Relaxed structures from a DFT study of an adlayer of Me-amd on Ni/Si-terminated NiSi(111)

They can include metastable forms and reference structures, such as a clean host or a free molecule. Learned potentials proposed many of the starting structures, and made any amorphous part.

A slab (C28H63N14Ni56Si64), relaxed in rev-vdW-DF2 with the first 68 atoms held:
225
Lattice="12.7812 0 0 -2.3901 12.0786 0 0 0 27.5" pbc="T T F"
Si 12.391 1.375 6
Si 5.402 4.395 6
Si 11.195 7.415 6
Si 4.207 10.434 6
Ni 7.761 0.351 6.214
Ni 0.773 3.371 6.214
Ni 6.566 6.391 6.214
Ni -0.422 9.41 6.214
Si 2.795 2.331 6.349
Si 8.588 5.351 6.349
Si 1.6 8.37 6.349
Si 7.393 11.39 6.349
Si 8.068 2.721 6.425
Si 1.08 5.741 6.425
Si 6.873 8.76 6.425
Si -0.115 11.78 6.425
Ni 10.09 1.681 6.56
Ni 3.102 4.701 6.56
Ni 8.895 7.721 6.56
Ni 1.907 10.74 6.56
Si 5.46 0.657 6.774
Si 11.253 3.677 6.774
Si 4.265 6.697 6.774
Si 10.058 9.716 6.774
Ni 4.741 2.824 7.511
Ni 10.534 5.844 7.511
Ni 3.546 8.863 7.511
Ni 9.339 11.883 7.511
Ni 1.213 1.257 7.78
Ni 7.007 4.277 7.78
Ni 0.018 7.296 7.78
Ni 5.811 10.316 7.78
Si 7.483 0.404 8.517
Si 0.494 3.424 8.517
Si 6.288 6.443 8.517
Si -0.701 9.463 8.517
Ni 8.646 2.4 8.731
Ni 1.658 5.42 8.731
Ni 7.451 8.439 8.731
Ni 0.463 11.459 8.731
Si 10.668 1.36 8.866
Si 3.16 1.75 8.942
Si 3.68 4.379 8.866
Si 8.953 4.77 8.942
Si 9.473 7.399 8.866
Si 1.965 7.789 8.942
Si 2.485 10.419 8.866
Si 7.758 10.809 8.942
Ni 5.182 0.71 9.077
Ni 10.975 3.73 9.077
Ni 3.987 6.749 9.077
Ni 9.78 9.769 9.077
Si 6.345 2.706 9.291
Si -0.643 5.725 9.291
Si 5.15 8.745 9.291
Si -1.838 11.765 9.291
Ni -0.167 1.853 10.028
Ni 5.627 4.873 10.028
Ni -1.362 7.892 10.028
Ni 4.432 10.912 10.028
Ni 9.087 0.286 10.296
Ni 2.099 3.305 10.296
Ni 7.892 6.325 10.296
Ni 0.903 9.345 10.296
Si 8.368 2.453 11.033
Si 1.38 5.472 11.033
Si 7.173 8.492 11.033
Si 0.185 11.512 11.033
Ni 9.513 4.486 11.229
Ni 3.764 1.446 11.257
Ni 2.525 7.487 11.269
Ni 8.333 10.497 11.277
Si 5.811 0.387 11.419
Si 11.504 3.392 11.367
Si 4.041 3.84 11.372
Si 4.592 6.445 11.396
Si 10.369 9.438 11.445
Si 2.851 9.87 11.392
Si 11.044 0.759 11.491
Ni 6.043 2.719 11.502
Ni -0.943 5.74 11.539
Si 9.822 6.842 11.474
Ni 4.87 8.771 11.537
Ni -2.101 11.762 11.546
Si 1.454 1.687 11.664
Si 7.216 4.752 11.812
Si 0.207 7.759 11.88
Si 6.027 10.8 11.89
Ni 0.651 3.932 12.588
Ni 7.676 0.902 12.771
Ni 2.99 5.369 12.816
Ni 6.448 6.978 12.758
Ni -0.538 9.956 12.789
Ni 1.795 11.428 12.844
Ni 9.89 2.29 12.862
Ni 8.796 8.373 12.949
Ni 4.501 3.397 13.523
Si 9.208 4.409 13.545
Ni 3.36 9.472 13.549
Si 3.379 1.369 13.585
Si 2.244 7.401 13.599
Si 8.027 10.444 13.615
Ni 11.683 0.299 13.696
Si 6.565 2.571 13.742
Ni 10.357 6.385 13.684
Ni 1.082 1.689 13.804
Si 11.871 2.625 13.767
Si 5.416 8.65 13.835
Ni 6.936 4.796 14.05
Si -0.39 5.341 14.034
Si 4.862 5.707 14.027
Si 2.311 3.611 14.128
Si 10.711 8.707 14.118
Si 3.679 11.797 14.102
Ni -0.042 7.604 14.216
Si 1.201 9.674 14.183
Ni 5.773 10.881 14.196
Si -1.191 11.6 14.165
Si 9.466 0.737 14.512
Si 8.052 6.834 14.472
H 11.65 0.277 15.796
N -0.279 4.376 15.822
H 10.455 4.498 15.767
N 4.722 5.749 15.848
H 2.812 6.484 15.835
H 9.037 10.267 15.824
N 1.986 3.812 15.932
H 10.07 6.459 15.88
N 3.538 12.027 15.926
H 8.559 3.688 16.048
N 6.731 4.678 15.954
N 10.689 9.037 15.961
N 1.204 10.066 15.976
N -0.529 11.613 16.004
H 4.068 0.909 16.058
H 0.847 1.334 16.069
H 5.463 1.982 16.14
N 5.526 10.901 16.134
H 3.992 3.378 16.179
N -0.274 7.639 16.239
H 2.083 8.231 16.247
H 3.213 9.569 16.297
N 9.839 1.155 16.402
C 3.724 6.585 16.439
N 8.138 7.094 16.39
H 4.067 7.627 16.412
H 7.004 9.477 16.387
C 5.09 0.993 16.462
C 0.788 3.991 16.521
C 11.232 4.307 16.511
C 11.247 0.876 16.628
C 7.63 3.785 16.621
C 5.676 5.125 16.585
C 2.214 9.245 16.613
C 9.674 9.841 16.604
C 0.414 10.903 16.638
H 11.864 1.784 16.663
H 7.207 2.774 16.671
H 1.205 6.247 16.677
C 4.476 11.422 16.717
C 1.337 0.647 16.773
C 3.107 3.517 16.806
C 9.408 6.493 16.757
C -1.2 8.416 16.762
H 11.041 3.32 16.934
C 6.601 10.339 16.916
H 7.392 11.091 17.022
H 9.255 5.472 17.118
C 0.48 6.86 17.206
H 10.12 10.672 17.165
H 2.147 1.193 17.261
H 11.158 5.056 17.312
H 9.036 9.25 17.274
H 2.961 2.614 17.414
H 3.268 4.344 17.499
H 3.482 6.32 17.48
H 9.921 7.05 17.537
C 7.354 7.296 17.521
N 6.105 7.63 17.479
H 0.626 0.338 17.556
H 11.397 0.302 17.557
H 5.055 0.989 17.558
C 9.23 1.476 17.612
H 7.873 4.094 17.653
H 2.147 9.231 17.706
N 7.958 1.388 17.827
H -0.178 6.199 17.793
H 1.028 7.471 17.944
H 6.301 10.03 17.921
C 0.705 3.745 18.014
C 5.515 4.789 18.048
C 0.585 11.141 18.124
H 5.406 3.699 18.166
C 4.197 11.15 18.18
H 3.426 0.048 18.304
H 0.917 2.696 18.272
C -1.272 8.569 18.271
H 3.947 10.091 18.304
H -0.273 4.002 18.425
H 1.458 4.356 18.536
H 4.658 5.275 18.518
H 4.363 8.173 18.484
H 11.154 2.128 18.556
H 6.409 5.078 18.615
H 10.787 9.323 18.595
H 1.223 10.403 18.613
H -0.39 11.145 18.626
H 3.359 11.735 18.567
C 5.403 7.9 18.715
H -0.289 8.835 18.675
C 10.104 1.945 18.781
H 11.244 7.616 18.755
H 5.067 11.355 18.807
C 8.049 7.129 18.879
H 8.552 6.157 18.987
H 8.813 7.905 19.04
H 6.336 1.738 19.096
C 7.435 1.814 19.106
H 9.683 2.876 19.194
H 5.831 8.736 19.302
H 7.673 2.866 19.357
H 5.349 7.037 19.407
H 10.066 1.196 19.591
H 7.327 7.218 19.695
H 7.794 1.201 19.956

A slab (C28H63N14Ni56Si64), relaxed in rev-vdW-DF2 with the first 68 atoms held:
225
Lattice="12.7812 0 0 -2.3901 12.0786 0 0 0 27.5" pbc="T T F"
Si 12.391 1.375 6
Si 5.402 4.395 6
Si 11.195 7.415 6
Si 4.207 10.434 6
Ni 7.761 0.351 6.214
Ni 0.773 3.371 6.214
Ni 6.566 6.391 6.214
Ni -0.422 9.41 6.214
Si 2.795 2.331 6.349
Si 8.588 5.351 6.349
Si 1.6 8.37 6.349
Si 7.393 11.39 6.349
Si 8.068 2.721 6.425
Si 1.08 5.741 6.425
Si 6.873 8.76 6.425
Si -0.115 11.78 6.425
Ni 10.09 1.681 6.56
Ni 3.102 4.701 6.56
Ni 8.895 7.721 6.56
Ni 1.907 10.74 6.56
Si 5.46 0.657 6.774
Si 11.253 3.677 6.774
Si 4.265 6.697 6.774
Si 10.058 9.716 6.774
Ni 4.741 2.824 7.511
Ni 10.534 5.844 7.511
Ni 3.546 8.863 7.511
Ni 9.339 11.883 7.511
Ni 1.213 1.257 7.78
Ni 7.007 4.277 7.78
Ni 0.018 7.296 7.78
Ni 5.811 10.316 7.78
Si 7.483 0.404 8.517
Si 0.494 3.424 8.517
Si 6.288 6.443 8.517
Si -0.701 9.463 8.517
Ni 8.646 2.4 8.731
Ni 1.658 5.42 8.731
Ni 7.451 8.439 8.731
Ni 0.463 11.459 8.731
Si 10.668 1.36 8.866
Si 3.16 1.75 8.942
Si 3.68 4.379 8.866
Si 8.953 4.77 8.942
Si 9.473 7.399 8.866
Si 1.965 7.789 8.942
Si 2.485 10.419 8.866
Si 7.758 10.809 8.942
Ni 5.182 0.71 9.077
Ni 10.975 3.73 9.077
Ni 3.987 6.749 9.077
Ni 9.78 9.769 9.077
Si 6.345 2.706 9.291
Si -0.643 5.725 9.291
Si 5.15 8.745 9.291
Si -1.838 11.765 9.291
Ni -0.167 1.853 10.028
Ni 5.627 4.873 10.028
Ni -1.362 7.892 10.028
Ni 4.432 10.912 10.028
Ni 9.087 0.286 10.296
Ni 2.099 3.305 10.296
Ni 7.892 6.325 10.296
Ni 0.903 9.345 10.296
Si 8.368 2.453 11.033
Si 1.38 5.472 11.033
Si 7.173 8.492 11.033
Si 0.185 11.512 11.033
Ni 3.799 1.43 11.23
Ni 9.492 4.479 11.263
Ni 2.525 7.5 11.261
Ni 8.311 10.514 11.296
Si 5.829 0.363 11.449
Si 11.484 3.379 11.392
Si 4.056 3.817 11.373
Si 4.549 6.43 11.392
Si 9.81 6.886 11.399
Si 10.389 9.491 11.393
Si 2.875 9.832 11.436
Si 11.004 0.796 11.545
Ni 6.051 2.696 11.523
Ni -0.984 5.748 11.479
Si 1.514 1.659 11.595
Ni 4.894 8.76 11.559
Ni -2.117 11.815 11.583
Si 7.191 4.746 11.817
Si 0.21 7.755 11.848
Si 5.998 10.835 11.92
Ni 0.658 3.861 12.53
Ni 6.407 7 12.732
Ni -0.51 9.951 12.746
Ni 7.674 0.917 12.846
Ni 2.905 5.262 12.796
Ni 8.805 8.468 12.846
Ni 1.821 11.357 12.855
Ni 9.999 2.391 13.014
Si 3.353 1.27 13.534
Ni 4.442 3.334 13.547
Si 9.15 4.446 13.585
Ni 10.336 6.461 13.55
Si 2.233 7.356 13.57
Si 8.035 10.505 13.64
Ni 1.024 1.533 13.673
Si -0.387 5.514 13.654
Ni 3.454 9.361 13.653
Ni 11.571 0.423 13.792
Si 6.512 2.563 13.804
Si 4.74 5.679 13.964
Si 12.004 2.803 14.051
Si 2.225 3.403 14.114
Ni 6.822 4.817 14.056
Ni -0.072 7.684 14.145
Si 5.639 8.596 14.105
Si 10.686 8.806 14.117
Si -1.481 11.463 14.126
Si 3.664 11.692 14.143
Si 8.174 6.746 14.177
Si 1.223 9.66 14.231
Ni 5.776 10.861 14.279
Si 9.36 0.81 14.564
N -0.552 3.44 15.841
H 2.386 5.333 15.838
N 4.435 5.683 15.784
H 3.975 0.777 15.878
N 1.791 3.355 15.936
H 10.747 4.874 15.853
H 2.848 7.002 15.85
H 9.215 10.435 15.917
N -0.767 11.584 15.944
H 11.391 0.309 15.951
H 0.396 1.141 16.001
N 6.518 4.809 15.975
N 8.092 7.174 15.963
N 5.945 8.095 15.976
H 3.979 8.634 16.041
N 10.678 8.998 15.994
N 0.977 10.037 16.03
N 3.442 11.911 15.972
H 10.046 6.533 16.134
N -0.374 7.502 16.123
H 3.845 3.285 16.165
H 8.416 3.997 16.15
H 0.672 5.741 16.233
C 3.123 6.022 16.246
H 10.19 3.241 16.255
H 2.074 8.328 16.304
N 5.532 10.997 16.279
H 5.321 1.828 16.359
C 10.996 3.963 16.413
C 4.901 0.813 16.472
N 9.591 1.19 16.501
C 0.587 3.453 16.545
H 7.11 2.93 16.615
C 5.397 5.148 16.569
C 6.994 7.589 16.612
H 7.471 10.41 16.613
C 0.149 10.897 16.62
C 0.99 0.559 16.706
C 7.451 3.972 16.663
C -1.262 8.254 16.737
C 9.707 9.813 16.673
C 10.953 0.811 16.827
C 2.954 3.209 16.799
C 9.169 6.641 16.779
C 4.749 8.327 16.758
C 4.411 11.444 16.807
C 0.218 6.455 16.919
C 1.79 9.199 16.886
H 11.587 1.67 17.046
H 1.737 1.21 17.154
H 8.928 5.661 17.21
H 8.943 9.211 17.184
H 2.69 9.727 17.195
C 6.585 10.627 17.2
H 2.996 2.24 17.316
H 3.029 6.051 17.34
H 4.432 7.434 17.295
H 10.16 10.486 17.414
H 0.358 0.18 17.523
H 4.646 0.657 17.527
H 11.062 4.206 17.479
H -0.535 5.919 17.516
H 4.867 9.111 17.498
H 2.975 3.983 17.569
H 0.992 6.809 17.626
H 9.395 7.317 17.604
H 11.003 0.115 17.684
C 8.925 1.559 17.66
H 7.598 4.229 17.728
N 7.636 1.529 17.793
H 1.253 8.839 17.77
H 6.357 9.758 17.824
H 6.81 11.433 17.911
C 5.194 4.872 18.042
C 0.588 3.524 18.057
C 7.019 7.493 18.125
C 0.256 11.136 18.118
H 5.012 3.8 18.21
H 2.782 0.125 18.33
C -1.358 8.22 18.253
C 4.138 11.242 18.292
H 1.103 4.426 18.427
H 1.125 2.66 18.479
H -0.418 3.516 18.481
H 4.359 5.434 18.476
H 7.427 6.531 18.453
H 7.682 8.269 18.543
H 3.848 10.202 18.502
H 6.09 5.118 18.618
H 11.152 7.214 18.607
H 6.032 7.622 18.576
H 1.09 10.605 18.58
H -0.674 10.84 18.626
H 10.809 2.15 18.693
H -0.382 8.442 18.709
H 10.69 8.925 18.656
H 3.334 11.874 18.672
C 9.745 2.006 18.873
H 5.03 11.443 18.892
H 5.954 1.931 18.96
C 7.052 1.97 19.039
H 7.312 3.01 19.313
H 9.333 2.952 19.258
H 9.645 1.267 19.688
H 7.338 1.343 19.907

A slab (C32H72N16Ni56Si64), relaxed in rev-vdW-DF2 with the first 68 atoms held:
240
Lattice="12.7812 0 0 -2.3901 12.0786 0 0 0 27.5" pbc="T T F"
Si 12.391 1.375 6
Si 5.402 4.395 6
Si 11.195 7.415 6
Si 4.207 10.434 6
Ni 7.761 0.351 6.214
Ni 0.773 3.371 6.214
Ni 6.566 6.391 6.214
Ni -0.422 9.41 6.214
Si 2.795 2.331 6.349
Si 8.588 5.351 6.349
Si 1.6 8.37 6.349
Si 7.393 11.39 6.349
Si 8.068 2.721 6.425
Si 1.08 5.741 6.425
Si 6.873 8.76 6.425
Si -0.115 11.78 6.425
Ni 10.09 1.681 6.56
Ni 3.102 4.701 6.56
Ni 8.895 7.721 6.56
Ni 1.907 10.74 6.56
Si 5.46 0.657 6.774
Si 11.253 3.677 6.774
Si 4.265 6.697 6.774
Si 10.058 9.716 6.774
Ni 4.741 2.824 7.511
Ni 10.534 5.844 7.511
Ni 3.546 8.863 7.511
Ni 9.339 11.883 7.511
Ni 1.213 1.257 7.78
Ni 7.007 4.277 7.78
Ni 0.018 7.296 7.78
Ni 5.811 10.316 7.78
Si 7.483 0.404 8.517
Si 0.494 3.424 8.517
Si 6.288 6.443 8.517
Si -0.701 9.463 8.517
Ni 8.646 2.4 8.731
Ni 1.658 5.42 8.731
Ni 7.451 8.439 8.731
Ni 0.463 11.459 8.731
Si 10.668 1.36 8.866
Si 3.16 1.75 8.942
Si 3.68 4.379 8.866
Si 8.953 4.77 8.942
Si 9.473 7.399 8.866
Si 1.965 7.789 8.942
Si 2.485 10.419 8.866
Si 7.758 10.809 8.942
Ni 5.182 0.71 9.077
Ni 10.975 3.73 9.077
Ni 3.987 6.749 9.077
Ni 9.78 9.769 9.077
Si 6.345 2.706 9.291
Si -0.643 5.725 9.291
Si 5.15 8.745 9.291
Si -1.838 11.765 9.291
Ni -0.167 1.853 10.028
Ni 5.627 4.873 10.028
Ni -1.362 7.892 10.028
Ni 4.432 10.912 10.028
Ni 9.087 0.286 10.296
Ni 2.099 3.305 10.296
Ni 7.892 6.325 10.296
Ni 0.903 9.345 10.296
Si 8.368 2.453 11.033
Si 1.38 5.472 11.033
Si 7.173 8.492 11.033
Si 0.185 11.512 11.033
Ni 3.715 1.458 11.28
Ni 9.508 4.478 11.279
Ni 2.52 7.497 11.279
Ni 8.313 10.517 11.279
Si 5.745 0.396 11.387
Si 11.037 0.785 11.425
Si 11.538 3.416 11.387
Si 4.049 3.805 11.424
Si 4.549 6.435 11.387
Si 9.842 6.825 11.424
Si 10.343 9.455 11.387
Si 2.854 9.844 11.424
Ni 6.055 2.713 11.53
Ni -0.933 5.733 11.53
Ni 4.86 8.753 11.531
Ni -2.128 11.772 11.531
Si 1.397 1.668 11.866
Si 7.19 4.688 11.866
Si 0.202 7.707 11.867
Si 5.996 10.727 11.866
Ni 7.716 0.809 12.472
Ni 0.728 3.828 12.473
Ni 6.522 6.848 12.472
Ni -0.467 9.868 12.473
Ni 9.949 2.347 12.795
Ni 2.96 5.366 12.795
Ni 8.754 8.386 12.795
Ni 1.766 11.405 12.795
Si 3.374 1.368 13.619
Si 9.168 4.388 13.618
Si 2.18 7.408 13.618
Si 7.973 10.428 13.618
Ni 11.495 0.431 13.669
Ni 4.507 3.45 13.669
Ni 10.301 6.47 13.669
Ni 3.313 9.489 13.668
Si 11.906 3.002 13.875
Si 4.918 6.021 13.875
Si 10.711 9.042 13.876
Si 3.723 12.06 13.875
Si 9.28 0.583 14.105
Si 2.292 3.602 14.105
Si 8.086 6.622 14.104
Si 1.098 9.643 14.105
Ni 1.004 1.628 14.172
Ni 6.797 4.648 14.171
Ni -0.191 7.67 14.172
Ni 5.603 10.687 14.172
Si 5.94 2.253 14.944
Si 11.735 5.274 14.943
Si 4.748 8.294 14.942
Si -2.238 11.316 14.943
H 10.137 2.716 15.714
H 3.152 5.733 15.713
H 8.947 8.751 15.713
H 1.957 11.777 15.713
N 9.046 0.953 15.844
N 2.056 3.973 15.844
N 7.852 6.991 15.843
N 0.866 10.014 15.844
N 0.603 2.214 16.038
N 6.399 5.233 16.038
N -0.585 8.253 16.04
N 5.205 11.271 16.039
H 3.543 1.921 16.056
H 9.341 4.938 16.053
H 2.354 7.958 16.054
H 8.149 10.978 16.055
H 11.596 1.187 16.215
H 4.611 4.205 16.214
H 10.407 7.227 16.218
H 3.417 10.244 16.215
C 9.354 2.275 16.333
H 8.457 2.905 16.29
C 2.367 5.294 16.332
H 1.473 5.927 16.288
C 8.163 8.312 16.332
H 7.269 8.945 16.29
C 1.174 11.336 16.332
H 0.278 11.966 16.288
C 8.313 0.129 16.619
C 1.321 3.151 16.618
C 7.117 6.169 16.618
C 0.132 9.191 16.62
C 12.246 1.795 16.844
N 5.513 1.985 16.812
C 5.262 4.813 16.844
N 11.31 5.008 16.812
C 11.058 7.836 16.846
N 4.324 8.026 16.811
C 4.067 10.852 16.845
N 10.119 11.049 16.812
C 4.06 1.982 17.017
C 9.856 5.001 17.015
C 2.87 8.019 17.015
C 8.665 11.039 17.016
H 11.699 2.696 17.142
H 4.714 5.712 17.144
H 10.51 8.737 17.142
H 3.52 11.752 17.143
H 9.701 2.244 17.372
H 2.715 5.262 17.371
H 8.512 8.28 17.371
H 1.522 11.305 17.371
H 3.752 2.914 17.507
H 9.545 5.933 17.503
H 2.56 8.95 17.506
H 8.353 11.968 17.508
H 3.702 1.152 17.628
H 9.5 4.171 17.626
H 2.514 7.188 17.625
H 8.31 10.206 17.625
H -0.246 1.24 17.74
H 5.551 4.256 17.738
H -1.436 7.281 17.742
H 4.356 10.296 17.739
C 6.139 2.147 18.048
C -0.847 5.173 18.048
C 4.949 8.19 18.046
C -2.039 11.213 18.049
C 8.403 0.148 18.121
C 1.41 3.171 18.12
C 7.208 6.187 18.12
C 0.222 9.212 18.122
N 7.202 2.863 18.222
N 0.218 5.887 18.221
N 6.013 8.904 18.219
N -0.976 11.931 18.223
H 1.758 2.17 18.404
H 7.556 5.186 18.403
H 0.57 8.212 18.407
H 6.362 11.226 18.404
H 9.097 0.902 18.5
H 2.104 3.924 18.499
H 7.902 6.941 18.499
H 0.915 9.967 18.5
H 7.437 0.29 18.606
H 0.444 3.314 18.605
H 6.242 6.329 18.605
H -0.745 9.355 18.606
H 4.965 0.544 18.985
H 10.76 3.574 18.99
H 3.777 6.589 18.988
H 9.573 9.609 18.988
C 5.441 1.498 19.242
C 11.234 4.53 19.244
C 4.251 7.545 19.243
C 10.045 10.565 19.244
H 2.808 0.671 19.546
H 8.602 3.675 19.543
H 1.62 6.699 19.54
H 7.416 9.716 19.537
C 1.935 0.005 19.569
C 7.725 3.014 19.568
H 10.452 5.197 19.647
C 0.741 6.04 19.566
H 3.468 8.212 19.645
C 6.537 9.057 19.564
H 9.261 11.23 19.647
H 4.661 2.165 19.65
H 8.054 2.067 20.04
H 1.068 5.094 20.04
H 6.865 8.111 20.038
H -0.121 11.139 20.041
H 6.156 1.31 20.052
H -0.834 4.346 20.056
H 4.964 7.362 20.055
H -2.023 10.382 20.055
H 1.201 0.463 20.262
H 6.994 3.477 20.26
H 0.012 6.506 20.258
H 5.809 9.523 20.256

A slab (C32H72N16Ni56Si64), relaxed in rev-vdW-DF2 with the first 68 atoms held:
240
Lattice="12.7812 0 0 -2.3901 12.0786 0 0 0 27.5" pbc="T T F"
Si 12.391 1.375 6
Si 5.402 4.395 6
Si 11.195 7.415 6
Si 4.207 10.434 6
Ni 7.761 0.351 6.214
Ni 0.773 3.371 6.214
Ni 6.566 6.391 6.214
Ni -0.422 9.41 6.214
Si 2.795 2.331 6.349
Si 8.588 5.351 6.349
Si 1.6 8.37 6.349
Si 7.393 11.39 6.349
Si 8.068 2.721 6.425
Si 1.08 5.741 6.425
Si 6.873 8.76 6.425
Si -0.115 11.78 6.425
Ni 10.09 1.681 6.56
Ni 3.102 4.701 6.56
Ni 8.895 7.721 6.56
Ni 1.907 10.74 6.56
Si 5.46 0.657 6.774
Si 11.253 3.677 6.774
Si 4.265 6.697 6.774
Si 10.058 9.716 6.774
Ni 4.741 2.824 7.511
Ni 10.534 5.844 7.511
Ni 3.546 8.863 7.511
Ni 9.339 11.883 7.511
Ni 1.213 1.257 7.78
Ni 7.007 4.277 7.78
Ni 0.018 7.296 7.78
Ni 5.811 10.316 7.78
Si 7.483 0.404 8.517
Si 0.494 3.424 8.517
Si 6.288 6.443 8.517
Si -0.701 9.463 8.517
Ni 8.646 2.4 8.731
Ni 1.658 5.42 8.731
Ni 7.451 8.439 8.731
Ni 0.463 11.459 8.731
Si 10.668 1.36 8.866
Si 3.16 1.75 8.942
Si 3.68 4.379 8.866
Si 8.953 4.77 8.942
Si 9.473 7.399 8.866
Si 1.965 7.789 8.942
Si 2.485 10.419 8.866
Si 7.758 10.809 8.942
Ni 5.182 0.71 9.077
Ni 10.975 3.73 9.077
Ni 3.987 6.749 9.077
Ni 9.78 9.769 9.077
Si 6.345 2.706 9.291
Si -0.643 5.725 9.291
Si 5.15 8.745 9.291
Si -1.838 11.765 9.291
Ni -0.167 1.853 10.028
Ni 5.627 4.873 10.028
Ni -1.362 7.892 10.028
Ni 4.432 10.912 10.028
Ni 9.087 0.286 10.296
Ni 2.099 3.305 10.296
Ni 7.892 6.325 10.296
Ni 0.903 9.345 10.296
Si 8.368 2.453 11.033
Si 1.38 5.472 11.033
Si 7.173 8.492 11.033
Si 0.185 11.512 11.033
Ni 3.716 1.458 11.276
Ni 9.508 4.478 11.278
Ni 2.521 7.497 11.276
Ni 8.313 10.518 11.278
Si 5.747 0.398 11.386
Si 11.037 0.787 11.426
Si 11.54 3.417 11.387
Si 4.048 3.806 11.426
Si 4.552 6.437 11.386
Si 9.841 6.826 11.426
Si 10.345 9.456 11.387
Si 2.853 9.845 11.426
Ni 6.054 2.715 11.531
Ni -0.933 5.735 11.531
Ni 4.859 8.754 11.53
Ni -2.128 11.774 11.531
Si 1.398 1.669 11.868
Si 7.191 4.688 11.869
Si 0.203 7.708 11.868
Si 5.996 10.728 11.869
Ni 7.719 0.811 12.473
Ni 0.731 3.831 12.473
Ni 6.524 6.85 12.473
Ni -0.464 9.87 12.473
Ni 9.951 2.353 12.794
Ni 2.963 5.375 12.794
Ni 8.756 8.393 12.795
Ni 1.768 11.414 12.794
Si 3.382 1.381 13.616
Si 9.171 4.396 13.618
Si 2.187 7.42 13.616
Si 7.977 10.436 13.618
Ni 11.499 0.44 13.671
Ni 4.513 3.464 13.672
Ni 10.305 6.48 13.671
Ni 3.317 9.503 13.671
Si 11.908 3.012 13.877
Si 4.92 6.034 13.877
Si 10.713 9.052 13.877
Si 3.725 12.073 13.877
Si 9.284 0.594 14.107
Si 2.296 3.613 14.105
Si 8.089 6.633 14.107
Si 1.101 9.652 14.105
Ni 1.008 1.64 14.175
Ni 6.801 4.659 14.177
Ni -0.187 7.679 14.175
Ni 5.606 10.698 14.177
Si 5.955 2.273 14.943
Si -1.039 5.288 14.945
Si 4.76 8.313 14.943
Si -2.233 11.328 14.945
H 10.15 2.727 15.714
H 3.161 5.747 15.711
H 8.956 8.766 15.714
H 1.967 11.786 15.711
N 9.054 0.967 15.845
N 2.069 3.985 15.844
N 7.859 7.006 15.846
N 0.874 10.024 15.844
N 0.616 2.226 16.043
N 6.407 5.247 16.044
N -0.579 8.265 16.043
N 5.211 11.287 16.044
H 3.563 1.93 16.053
H 9.351 4.954 16.058
H 2.368 7.969 16.053
H 8.156 10.993 16.058
H 11.608 1.201 16.223
H 4.617 4.223 16.222
H 10.414 7.24 16.223
H 3.422 10.262 16.223
C 9.366 2.288 16.333
H 8.472 2.921 16.29
C 2.377 5.308 16.33
H 1.481 5.939 16.284
C 8.171 8.327 16.333
H 7.277 8.96 16.291
C 1.182 11.347 16.329
H 0.287 11.979 16.283
C 8.32 0.146 16.622
C 1.335 3.163 16.621
C 7.125 6.185 16.622
C 0.14 9.202 16.621
N 5.532 2.008 16.812
N 11.32 5.024 16.813
N 4.337 8.047 16.812
N 10.126 11.063 16.813
C 12.26 1.81 16.851
C 5.268 4.832 16.85
C 11.065 7.849 16.851
C 4.073 10.872 16.85
C 4.078 1.994 17.014
C 9.867 5.014 17.018
C 2.884 8.033 17.014
C 8.673 11.053 17.019
H 11.713 2.712 17.146
H 4.721 5.734 17.145
H 10.518 8.751 17.146
H 3.526 11.773 17.145
H 9.715 2.257 17.372
H 2.723 5.279 17.37
H 8.521 8.295 17.372
H 1.528 11.318 17.369
H 3.763 2.923 17.505
H 9.556 5.945 17.51
H 2.568 8.962 17.505
H 8.361 11.983 17.511
H 3.725 1.161 17.624
H 9.513 4.182 17.628
H 2.53 7.201 17.625
H 8.319 10.221 17.628
H -0.234 1.256 17.748
H 5.554 4.279 17.748
H -1.428 7.295 17.748
H 4.36 10.318 17.748
C 6.155 2.175 18.048
C -0.834 5.188 18.049
C 4.961 8.214 18.048
C -2.028 11.228 18.049
C 8.411 0.169 18.124
C 1.427 3.185 18.123
C 7.215 6.208 18.124
C 0.233 9.224 18.123
N 7.22 2.89 18.221
N 0.231 5.902 18.22
N 6.026 8.929 18.221
N -0.963 11.941 18.22
H 1.774 2.184 18.408
H 7.562 5.207 18.41
H 0.579 8.223 18.408
H 6.368 11.247 18.41
H 9.105 0.923 18.501
H 2.124 3.938 18.5
H 7.91 6.962 18.501
H 0.929 9.976 18.499
H 7.444 0.314 18.608
H 0.462 3.331 18.609
H 6.249 6.353 18.608
H -0.732 9.37 18.608
H 4.984 0.576 18.993
H 10.776 3.587 18.992
H 3.79 6.614 18.992
H 9.582 9.627 18.993
C 5.455 1.533 19.245
C 11.25 4.544 19.245
C 4.261 7.572 19.244
C 10.056 10.584 19.245
H 2.832 0.674 19.536
H 8.618 3.705 19.542
H 1.637 6.711 19.536
H 7.424 9.744 19.541
C 1.953 0.015 19.564
H 4.67 2.2 19.643
C 7.741 3.043 19.567
H 10.467 5.211 19.648
C 0.757 6.054 19.564
H 3.476 8.238 19.643
C 6.548 9.082 19.566
H 9.274 11.251 19.648
H 8.072 2.098 20.04
H 1.083 5.107 20.038
H 6.878 8.136 20.039
H -0.109 11.148 20.038
H 6.167 1.354 20.059
H -0.818 4.362 20.057
H 4.973 7.393 20.058
H -2.011 10.402 20.057
H 1.225 0.481 20.257
H 7.011 3.506 20.259
H 0.029 6.521 20.256
H 5.817 9.545 20.258
